Relaxed surfaces of Ni2N (P4/mmm)

Miller indices refer to the conventional cell with roughly a = 2.8 Å, c = 3.6 Å. A slab's termination, or an adsorbate's site, needn't be the most stable one. Unless it was free, the lattice is the bulk crystal's, which may come from another functional.

A (110) slab with H2O added as an adsorbate (H2N20Ni40O), relaxed in RPBE with the first 36 atoms held:
63
Lattice="0 8.0376 0 -7.3368 -4.0188 0 0 0 22.0176" pbc="T T F"
N -5.503 0 5.669
N -1.834 0 5.669
N -5.503 4.019 5.669
N -1.834 4.019 5.669
Ni -5.503 -2.009 5.804
Ni -3.668 0 5.772
Ni 0 0 5.772
Ni -5.503 2.009 5.804
Ni -1.834 2.009 5.804
Ni -3.668 4.019 5.772
Ni 0 4.019 5.772
Ni -1.834 6.028 5.804
N -5.503 -2.009 7.747
Ni -5.503 0 7.72
Ni -1.834 0 7.72
N -5.503 2.009 7.747
N -1.834 2.009 7.747
Ni -5.503 4.019 7.72
Ni -1.834 4.019 7.72
N -1.834 6.028 7.747
Ni -3.668 -2.009 7.756
Ni -3.668 2.009 7.756
Ni 0 2.009 7.756
Ni 0 6.028 7.756
Ni -5.503 -2.009 9.759
N -5.503 0 9.759
Ni -3.668 0 9.759
N -1.834 0 9.759
Ni 0 0 9.759
Ni -5.503 2.009 9.759
Ni -1.834 2.009 9.759
N -5.503 4.019 9.759
Ni -3.668 4.019 9.759
N -1.834 4.019 9.759
Ni 0 4.019 9.759
Ni -1.834 6.028 9.759
Ni -7.335 -2.009 11.745
Ni -3.671 2.009 11.736
N -1.835 2.009 11.749
N -5.496 -2.009 11.757
Ni -5.506 0 11.79
Ni -1.833 0.004 11.782
N -5.51 2.009 11.762
Ni -5.506 4.019 11.79
Ni -1.833 4.015 11.782
Ni -3.66 6.028 11.802
Ni -0.007 6.028 11.81
N -1.833 6.028 11.895
Ni -7.334 -3.964 13.719
Ni -5.521 -2.009 13.698
Ni -7.334 -0.055 13.719
Ni -3.676 0.053 13.72
Ni -5.464 2.009 13.702
Ni -1.852 2.009 13.72
Ni -3.676 3.966 13.72
N -1.836 0.036 13.81
N -1.836 3.983 13.81
Ni -1.855 6.028 13.817
N -5.505 0 13.857
N -5.505 4.019 13.857
O -1.942 6.028 16.041
H -2.506 -1.236 16.222
H -2.506 5.255 16.222

A (110) slab with NH3 added as an adsorbate (H3N21Ni40), relaxed in RPBE with the first 36 atoms held:
64
Lattice="0 8.0376 0 -7.3368 -4.0188 0 0 0 22.0176" pbc="T T F"
N -5.503 0 5.669
N -1.834 0 5.669
N -5.503 4.019 5.669
N -1.834 4.019 5.669
Ni -5.503 -2.009 5.804
Ni -3.668 0 5.772
Ni 0 0 5.772
Ni -5.503 2.009 5.804
Ni -1.834 2.009 5.804
Ni -3.668 4.019 5.772
Ni 0 4.019 5.772
Ni -1.834 6.028 5.804
N -5.503 -2.009 7.747
Ni -5.503 0 7.72
Ni -1.834 0 7.72
N -5.503 2.009 7.747
N -1.834 2.009 7.747
Ni -5.503 4.019 7.72
Ni -1.834 4.019 7.72
N -1.834 6.028 7.747
Ni -3.668 -2.009 7.756
Ni -3.668 2.009 7.756
Ni 0 2.009 7.756
Ni 0 6.028 7.756
Ni -5.503 -2.009 9.759
N -5.503 0 9.759
Ni -3.668 0 9.759
N -1.834 0 9.759
Ni 0 0 9.759
Ni -5.503 2.009 9.759
Ni -1.834 2.009 9.759
N -5.503 4.019 9.759
Ni -3.668 4.019 9.759
N -1.834 4.019 9.759
Ni 0 4.019 9.759
Ni -1.834 6.028 9.759
N -5.502 2.009 11.74
Ni -3.665 2.009 11.732
Ni -0.002 6.028 11.732
Ni -7.326 -2.009 11.822
Ni -3.678 -2.009 11.822
Ni -5.502 0.004 11.781
Ni -1.834 0 11.788
N -1.824 2.009 11.756
Ni -5.502 4.015 11.781
Ni -1.834 4.019 11.788
N -1.843 6.028 11.758
N -5.502 -2.009 11.941
Ni -3.661 0.07 13.711
Ni -5.502 2.009 13.728
Ni -1.871 2.009 13.698
Ni -3.661 3.949 13.711
Ni -0.006 4.087 13.713
Ni -1.792 6.028 13.699
Ni -0.006 7.97 13.713
N -5.502 0.049 13.793
N -5.502 3.97 13.793
Ni -5.505 -2.009 13.874
N -1.834 0.001 13.864
N -1.834 4.018 13.864
N -5.5 -2.009 15.949
H -6.452 -2.009 16.319
H -5.024 -1.18 16.309
H -5.024 5.199 16.309
